Relaxed structures from a DFT study of interstitial O in amorphous In-Ga oxide (In:Ga = 1:2)

They can include metastable forms and reference structures, such as a clean host or a free molecule. Learned potentials proposed many of the starting structures, and made any amorphous part.

A periodic cell (Ga48In24O109, charge -2), relaxed in HSE06:
181
Lattice="13.0655 0 0 0 13.0655 0 0 0 13.0655" pbc="T T T"
Ga 11.741 9.768 0.028
O 4.33 7.724 0.141
O 7.325 8.819 0.231
Ga 1.91 10.086 0.432
O 7.599 4.078 0.548
Ga 7.631 2.238 0.607
O 12.218 8.063 0.553
O 3.895 2.689 0.694
O 1.358 0.829 0.895
O 9.423 1.941 0.915
O 11.76 5.286 1.059
O 2.859 5.718 1.082
Ga 0.655 5.215 1.191
O 11.335 11.033 1.322
In 3.413 0.517 1.407
O 6.617 6.524 1.384
O 7.869 12.124 1.366
Ga 12.832 12.322 1.397
O 1.921 8.58 1.474
Ga 3.254 4.021 1.742
O 11.812 2.506 1.77
Ga 3.345 7.435 1.77
O 1.362 11.323 1.783
O 1.437 3.714 1.876
O 5.665 9.536 2.008
Ga 9.533 11.309 2.018
Ga 7.587 5.149 2.054
Ga 7.263 8.496 2.068
O 6.676 1.744 2.176
Ga 12.842 8.058 2.319
O 8.96 9.639 2.428
O 4.989 12.422 2.388
Ga 10.452 1.508 2.456
O 0.613 6.444 2.608
Ga 6.772 12.973 2.64
In 0.633 2.023 2.673
Ga 10.98 5.666 2.75
O 9.248 5.193 2.836
O 10.025 12.824 2.909
O 12.754 0.14 3.001
O 11.121 7.501 3.005
Ga 4.849 10.678 3.145
O 2.651 1.122 3.254
O 4.26 3.706 3.273
O 4.184 6.996 3.26
Ga 5.944 2.871 3.505
O 7.949 7.574 3.514
O 0.093 9.411 3.496
Ga 1.566 10.543 3.46
O 6.954 4.368 3.628
Ga 9.633 8.388 3.827
O 3.263 10.172 3.906
O 11.868 4.744 4.058
O 10.163 2.043 4.223
O 7.617 12.651 4.203
In 0.599 5.84 4.619
O 12.874 2.159 4.677
O 1.731 4.158 4.675
O 5.55 1.649 4.832
In 8.345 5.653 4.794
O 5.584 10.899 4.794
Ga 13.042 0.226 4.882
Ga 3.516 4.152 4.928
O 10.25 9.776 4.921
O 0.928 11.499 4.947
In 9.613 0.161 4.989
Ga 3.939 7.079 5.021
In 3.459 0.816 5.082
Ga 11.234 3.342 5.098
In 12.154 10.433 5.094
O 2.111 7.217 5.276
O 9.714 7.111 5.383
Ga 7.087 11.518 5.627
O 11.547 12.469 5.589
O 9.575 4.194 5.822
O 4.469 5.426 5.811
O 4.908 8.273 6.006
O 1.383 0.683 6.102
O 3.372 2.7 6.072
O 7.506 9.636 6.093
In 4.189 10.207 6.194
O 7.01 6.343 6.261
O 12.605 6.497 6.259
In 1.112 2.835 6.381
O 8.857 11.857 6.355
O 3.72 12.311 6.367
O 8.294 1.513 6.537
Ga 6.378 1.581 6.512
Ga 6.639 8.111 6.634
O 12.818 9.295 6.689
Ga 10.855 6.931 6.765
O 12.158 3.414 6.855
O 6.768 3.535 6.91
In 9.373 9.883 6.869
In 1.381 7.986 7.031
O 6.428 12.708 6.995
Ga 8.628 3.281 7.065
Ga 5.862 5.159 7.199
In 1.745 11.869 7.191
O 1.491 4.846 7.348
O 2.442 9.823 7.288
O 10.484 8.401 7.813
O 5.052 1.469 7.867
Ga 3.762 2.714 7.94
Ga 12.841 5.324 7.881
O 11.013 5.683 8.142
Ga 4.712 12.6 8.126
In 8.392 12.994 8.093
O 4.927 10.662 8.22
O 10.368 0.694 8.297
O 3.133 7.257 8.277
Ga 11.959 9.558 8.265
O 2.036 2.475 8.396
O 4.319 4.421 8.388
O 6.917 8.351 8.434
O 10.623 10.869 8.385
O 0.089 11.487 8.38
Ga 2.708 5.491 8.578
In 11.494 2.548 8.684
O 9.507 3.295 8.719
O 0.425 6.984 8.661
Ga 11.688 12.582 8.687
O 2.815 12.888 8.811
O 6.487 5.707 8.894
O 12.863 1.06 9.066
O 8.092 11.252 9.167
Ga 1.616 1.08 9.531
In 3.366 8.921 9.503
O 7.602 1.203 9.585
O 12.502 4.253 9.623
Ga 7.572 7.139 9.668
In 6.448 10.134 9.681
O 12.612 9.289 9.949
Ga 10.837 5.579 9.99
O 5.215 12.704 10.001
O 9.101 6.184 10.092
Ga 8.771 2.463 10.208
In 5.728 4.496 10.347
O 2.23 5.009 10.274
O 2.416 10.543 10.262
Ga 0.3 7.642 10.358
In 9.664 10.592 10.354
In 0.455 11.111 10.535
O 11.478 12.011 10.53
O 8.246 8.861 10.558
Ga 6.121 1.078 10.672
O 4.976 2.544 10.711
O 5.018 9.063 10.733
O 7.591 3.614 10.975
Ga 0.791 3.989 11.002
O 11.893 6.763 11.05
O 1.974 7.869 11.06
In 3.542 12.008 11.113
O 1.332 12.975 11.091
O 10.217 1.817 11.193
O 2.035 2.365 11.163
O 6.898 6.532 11.454
O 10.502 4.642 11.746
Ga 10.702 0.112 11.756
O 6.382 11.153 11.855
O 9.222 12.116 11.899
Ga 3.683 2.259 11.99
O 12.813 2.731 11.968
O 4.642 5.238 11.975
In 8.501 5.239 11.953
In 2.76 6.198 11.981
O 10.288 9.515 12.056
Ga 0.661 1.174 12.308
Ga 8.757 8.419 12.269
O 3.948 0.473 12.445
O 6.995 1.011 12.39
O 0.864 5.287 12.432
O 0.329 10.419 12.544
Ga 7.551 12.27 12.62
Ga 11.308 6.546 12.793
In 5.333 9.634 12.835
Ga 5.71 6.52 12.859
O 3.502 10.758 12.932
O 12.098 0.233 12.969
In 11.043 3.04 12.957
O 9.493 6.88 12.981
